Relaxed structures: MgI2 on GeI2

In the stack, the two sheets are strained by up to about 3% to share a cell.

The stack (Ge7I28Mg7), relaxed in r2SCAN+rVV10:
42
Lattice="11.0903 0 0 -5.5452 9.6045 0 0 0 24.7053" pbc="T T F"
I 4.751 0.915 6.986
I 0.792 2.286 6.986
I 7.924 3.657 6.986
I 3.962 5.033 6.987
I -0.001 6.403 6.99
I -3.961 7.776 6.986
I 3.168 9.146 6.986
Ge 0 0.001 8.742
Ge 7.136 1.372 8.757
Ge 3.164 2.738 8.755
Ge -0.791 4.113 8.754
Ge 6.334 5.494 8.754
Ge 2.38 6.863 8.753
Ge -1.587 8.233 8.753
I 2.371 0.468 10.498
I 9.496 1.823 10.511
I 5.547 3.201 10.525
I 1.581 4.573 10.525
I -2.369 5.951 10.516
I 4.761 7.309 10.498
I 0.792 8.689 10.523
I 6.65 1.088 14.355
I -0.471 2.46 14.367
I 3.477 3.828 14.356
I 7.431 5.198 14.365
I 0.308 6.571 14.354
I 4.264 7.953 14.38
I -2.854 9.309 14.38
Mg 0.312 0.162 16.03
Mg 4.275 1.554 16.027
Mg 8.243 2.914 16.027
Mg 1.093 4.279 16.028
Mg 5.056 5.651 16.027
Mg -2.066 7.041 16.028
Mg 1.892 8.403 16.022
I 9.023 0.628 17.691
I 1.895 1.999 17.692
I 5.857 3.37 17.692
I -1.275 4.746 17.691
I 2.685 6.115 17.689
I 6.646 7.485 17.692
I -0.479 8.861 17.69
